Relaxed structures: P-3m1 Ge2Sb2Te5(0001) on P63mc ZnS(0001)A [4H polytype]

3 cells of Ge2Sb2Te5(0001) on 4 of ZnS(0001)A, with [10-10] along [11-20]; the film is strained by +3.3% and +3.3% in the plane and −3.1% along its normal. The learned potential PET-MAD placed the film on the substrate, for up to three pairs of terminations. DFT then relaxed up to 6 Å on each side of the interface, with the rest of the substrate held and the rest of the film rigid, and the same atoms of each slab alone.

The strained slab of P-3m1 Ge2Sb2Te5(0001) alone (12 Ge, 12 Sb and 30 Te atoms), relaxed in r2SCAN+rVV10:
54
Lattice="7.5918 0 0 -3.7959 6.5747 0 0 0 44.8" pbc="T T F"
Te 0.573 1.137 7.063
Te 4.369 3.329 7.063
Te 0.573 5.521 7.061
Sb 2.966 1.117 8.704
Sb -0.829 3.309 8.704
Sb 2.966 5.5 8.703
Te 5.632 1.138 10.67
Te 1.836 3.329 10.67
Te -1.96 5.521 10.67
Ge 0.331 1.108 12.317
Ge 4.127 3.3 12.317
Ge 0.331 5.491 12.317
Te 3.094 1.132 13.993
Te -0.702 3.324 13.993
Te 3.094 5.515 13.993
Ge 5.382 1.098 15.692
Ge 1.586 3.289 15.692
Ge -2.209 5.481 15.692
Te 0.536 1.12 17.322
Te 4.331 3.312 17.322
Te 0.536 5.503 17.322
Sb 2.921 1.1 19.284
Sb -0.875 3.292 19.284
Sb 2.921 5.483 19.284
Te 5.583 1.112 20.916
Te 1.788 3.304 20.916
Te -2.008 5.495 20.916
Te 0.515 1.143 23.87
Te 4.311 3.335 23.87
Te 0.515 5.526 23.87
Sb 2.929 1.125 25.516
Sb -0.867 3.317 25.516
Sb 2.929 5.508 25.516
Te 5.596 1.139 27.469
Te 1.8 3.33 27.469
Te -1.996 5.522 27.469
Ge 0.331 1.108 29.111
Ge 4.127 3.3 29.111
Ge 0.331 5.491 29.111
Te 3.094 1.132 30.788
Te -0.702 3.324 30.788
Te 3.094 5.515 30.788
Ge 5.382 1.098 32.486
Ge 1.586 3.289 32.486
Ge -2.209 5.481 32.486
Te 0.557 1.13 34.138
Te 4.353 3.322 34.138
Te 0.557 5.513 34.138
Sb 2.937 1.115 36.103
Sb -0.859 3.307 36.103
Sb 2.937 5.498 36.103
Te 5.611 1.128 37.747
Te 1.815 3.319 37.747
Te -1.98 5.511 37.747

The interface (12 Ge, 32 S, 12 Sb, 30 Te and 32 Zn atoms), relaxed in r2SCAN+rVV10:
118
Lattice="7.5918 0 0 -3.7959 6.5747 0 0 0 69.12" pbc="T T F"
S -1.9 3.336 6.51
S -3.764 6.56 6.509
S -0.039 6.561 6.511
Zn -0.384 1.977 7.439
Zn 4.178 1.977 7.44
Zn -1.901 5.486 7.397
Zn 1.894 5.923 7.441
S 0.001 2.197 9.71
S 3.793 2.196 9.711
S 1.897 5.48 9.712
S -1.899 5.483 9.752
Zn -1.899 3.304 10.503
Zn 1.897 3.291 10.488
Zn -3.784 6.572 10.504
Zn -0.013 6.571 10.504
S 0 0 12.827
S 3.796 0 12.827
S -1.898 3.287 12.827
S 1.898 3.287 12.827
Zn 1.898 1.096 13.606
Zn 5.694 1.096 13.606
Zn 0 4.383 13.606
Zn 3.796 4.383 13.606
S 1.898 1.096 15.937
S 5.694 1.096 15.937
S 0 4.383 15.937
S 3.796 4.383 15.937
Zn 0 0 16.716
Zn 3.796 0 16.716
Zn -1.898 3.287 16.716
Zn 1.898 3.287 16.716
S 0 0 19.04
S 3.796 0 19.04
S -1.898 3.287 19.04
S 1.898 3.287 19.04
Zn 0 2.192 19.819
Zn 3.796 2.192 19.819
Zn -1.898 5.479 19.819
Zn 1.898 5.479 19.819
S 0 2.192 22.149
S 3.796 2.192 22.149
S -1.898 5.479 22.149
S 1.898 5.479 22.149
Zn 0 0 22.929
Zn 3.796 0 22.929
Zn -1.898 3.287 22.929
Zn 1.898 3.287 22.929
S 5.669 3.274 25.246
S 0.01 6.543 25.248
S 7.585 0.01 25.258
S 1.899 3.28 25.253
Zn 1.92 1.08 26.008
Zn -0.022 4.346 26.025
Zn 3.79 4.393 26.029
Zn 5.676 1.094 26.053
S 1.972 1.071 28.332
S -0.038 4.298 28.345
S 5.67 1.099 28.387
S 3.79 4.419 28.369
Zn 0.046 0.046 29.086
Zn 1.92 3.265 29.084
Zn 5.638 3.292 29.235
Zn 0.021 6.49 29.173
S 1.638 3.18 31.37
Te -0.151 0.57 31.649
Te 0.019 5.814 31.701
Te 4.928 3.038 31.887
Sb 2.885 4.776 32.925
Sb 2.352 1.171 32.98
Sb -0.752 3.347 33.995
Te -1.971 5.527 35.398
Te 5.686 1.219 35.509
Te 1.819 3.344 35.818
Ge 0.353 1.143 37.229
Ge 4.149 3.334 37.229
Ge 0.353 5.526 37.229
Te 3.116 1.166 38.905
Te -0.68 3.358 38.905
Te 3.116 5.549 38.905
Ge 5.404 1.132 40.604
Ge 1.608 3.324 40.604
Ge -2.188 5.515 40.604
Te 0.557 1.155 42.234
Te 4.353 3.346 42.234
Te 0.557 5.538 42.234
Sb 2.942 1.134 44.195
Sb -0.854 3.326 44.195
Sb 2.942 5.518 44.195
Te 5.605 1.146 45.828
Te 1.81 3.338 45.828
Te -1.986 5.53 45.828
Te 0.537 1.177 48.782
Te 4.332 3.369 48.782
Te 0.537 5.561 48.782
Sb 2.951 1.16 50.428
Sb -0.845 3.351 50.428
Sb 2.951 5.543 50.428
Te 5.618 1.173 52.381
Te 1.822 3.364 52.381
Te -1.974 5.556 52.381
Ge 0.353 1.143 54.023
Ge 4.149 3.334 54.023
Ge 0.353 5.526 54.023
Te 3.116 1.166 55.7
Te -0.68 3.358 55.7
Te 3.116 5.549 55.7
Ge 5.404 1.132 57.398
Ge 1.608 3.324 57.398
Ge -2.188 5.515 57.398
Te 0.578 1.164 59.05
Te 4.374 3.356 59.05
Te 0.579 5.547 59.05
Sb 2.959 1.149 61.015
Sb -0.837 3.341 61.015
Sb 2.959 5.533 61.015
Te 5.633 1.162 62.658
Te 1.837 3.353 62.658
Te -1.959 5.545 62.658
